Relaxed structures: Ta6GaSb

In Ta6GaSb, every Ta atom was replaced by Ti, Zr or Mo. Each began in the structure of Ta6GaSb, and the atoms and the lattice relaxed within its symmetry.

Ta6GaSb (Pm-3), relaxed in LDA (VASP):
{"group": "Pm-3", "cell": {"a": 5.162}, "sites": [["Ga", "1a", 0, 0, 0], ["Sb", "1b", 0.5, 0.5, 0.5], ["Ta", "6f", 0, 0.5, 0.249]]}

Ta6GaSb (Pm-3), relaxed in mBEEF (VASP):
{"group": "Pm-3", "cell": {"a": 5.166}, "sites": [["Ga", "1a", 0, 0, 0], ["Sb", "1b", 0.5, 0.5, 0.5], ["Ta", "6f", 0, 0.5, 0.2496]]}

Ta6GaSb (Pm-3), relaxed in LAK (VASP):
{"group": "Pm-3", "cell": {"a": 5.297}, "sites": [["Ga", "1a", 0, 0, 0], ["Sb", "1b", 0.5, 0.5, 0.5], ["Ta", "6f", 0, 0.5, 0.2487]]}

Ti6GaSb (Pm-3), relaxed in PBEsol (our DFT code):
{"group": "Pm-3", "cell": {"a": 5.085}, "sites": [["Ga", "1a", 0, 0, 0], ["Sb", "1b", 0.5, 0.5, 0.5], ["Ti", "6f", 0, 0.5, 0.2439]]}

Ti6GaSb (Pm-3), relaxed in LDA (VASP):
{"group": "Pm-3", "cell": {"a": 5.029}, "sites": [["Ga", "1a", 0, 0, 0], ["Sb", "1b", 0.5, 0.5, 0.5], ["Ti", "6f", 0, 0.5, 0.2425]]}

Ti6GaSb (Pm-3), relaxed in mBEEF (VASP):
{"group": "Pm-3", "cell": {"a": 5.121}, "sites": [["Ga", "1a", 0, 0, 0], ["Sb", "1b", 0.5, 0.5, 0.5], ["Ti", "6f", 0, 0.5, 0.2463]]}

Ti6GaSb (Pm-3), relaxed in LAK (VASP):
{"group": "Pm-3", "cell": {"a": 5.205}, "sites": [["Ga", "1a", 0, 0, 0], ["Sb", "1b", 0.5, 0.5, 0.5], ["Ti", "6f", 0, 0.5, 0.2464]]}

Zr6GaSb (Pm-3), relaxed in PBEsol (our DFT code):
{"group": "Pm-3", "cell": {"a": 5.497}, "sites": [["Ga", "1a", 0, 0, 0], ["Sb", "1b", 0.5, 0.5, 0.5], ["Zr", "6f", 0, 0.5, 0.2449]]}

Zr6GaSb (Pm-3), relaxed in LDA (VASP):
{"group": "Pm-3", "cell": {"a": 5.455}, "sites": [["Ga", "1a", 0, 0, 0], ["Sb", "1b", 0.5, 0.5, 0.5], ["Zr", "6f", 0, 0.5, 0.2443]]}

Zr6GaSb (Pm-3), relaxed in mBEEF (VASP):
{"group": "Pm-3", "cell": {"a": 5.536}, "sites": [["Ga", "1a", 0, 0, 0], ["Sb", "1b", 0.5, 0.5, 0.5], ["Zr", "6f", 0, 0.5, 0.2455]]}

Zr6GaSb (Pm-3), relaxed in LAK (VASP):
{"group": "Pm-3", "cell": {"a": 5.649}, "sites": [["Ga", "1a", 0, 0, 0], ["Sb", "1b", 0.5, 0.5, 0.5], ["Zr", "6f", 0, 0.5, 0.2455]]}

Mo6GaSb (Pm-3), relaxed in r2SCAN (our DFT code):
{"group": "Pm-3", "cell": {"a": 5.017}, "sites": [["Ga", "1a", 0, 0, 0], ["Mo", "6f", 0, 0.5, 0.2444], ["Sb", "1b", 0.5, 0.5, 0.5]]}

Mo6GaSb (Pm-3), relaxed in PBEsol (our DFT code):
{"group": "Pm-3", "cell": {"a": 4.988}, "sites": [["Ga", "1a", 0, 0, 0], ["Mo", "6f", 0, 0.5, 0.245], ["Sb", "1b", 0.5, 0.5, 0.5]]}

Mo6GaSb (Pm-3), relaxed in LDA (VASP):
{"group": "Pm-3", "cell": {"a": 4.965}, "sites": [["Ga", "1a", 0, 0, 0], ["Mo", "6f", 0, 0.5, 0.2449], ["Sb", "1b", 0.5, 0.5, 0.5]]}

Mo6GaSb (Pm-3), relaxed in mBEEF (VASP):
{"group": "Pm-3", "cell": {"a": 4.986}, "sites": [["Ga", "1a", 0, 0, 0], ["Mo", "6f", 0, 0.5, 0.2454], ["Sb", "1b", 0.5, 0.5, 0.5]]}

Mo6GaSb (Pm-3), relaxed in LAK (VASP):
{"group": "Pm-3", "cell": {"a": 5.086}, "sites": [["Ga", "1a", 0, 0, 0], ["Mo", "6f", 0, 0.5, 0.2437], ["Sb", "1b", 0.5, 0.5, 0.5]]}

Zr6GaSb (Pm-3), held on the lattice of Ta6GaSb, relaxed in r2SCAN (our DFT code):
{"group": "Pm-3", "cell": {"a": 5.224}, "sites": [["Ga", "1a", 0, 0, 0], ["Sb", "1b", 0.5, 0.5, 0.5], ["Zr", "6f", 0, 0.5, 0.2414]]}

Zr6GaSb (Pm-3), held on the lattice of Ta6GaSb, relaxed in PBEsol (our DFT code):
{"group": "Pm-3", "cell": {"a": 5.192}, "sites": [["Ga", "1a", 0, 0, 0], ["Sb", "1b", 0.5, 0.5, 0.5], ["Zr", "6f", 0, 0.5, 0.2422]]}

Zr6GaSb (Pm-3), held on the lattice of Ta6GaSb, relaxed in LDA (VASP):
{"group": "Pm-3", "cell": {"a": 5.162}, "sites": [["Ga", "1a", 0, 0, 0], ["Sb", "1b", 0.5, 0.5, 0.5], ["Zr", "6f", 0, 0.5, 0.2417]]}

Zr6GaSb (Pm-3), held on the lattice of Ta6GaSb, relaxed in mBEEF (VASP):
{"group": "Pm-3", "cell": {"a": 5.166}, "sites": [["Ga", "1a", 0, 0, 0], ["Sb", "1b", 0.5, 0.5, 0.5], ["Zr", "6f", 0, 0.5, 0.2422]]}

Zr6GaSb (Pm-3), held on the lattice of Ta6GaSb, relaxed in LAK (VASP):
{"group": "Pm-3", "cell": {"a": 5.297}, "sites": [["Ga", "1a", 0, 0, 0], ["Sb", "1b", 0.5, 0.5, 0.5], ["Zr", "6f", 0, 0.5, 0.2421]]}
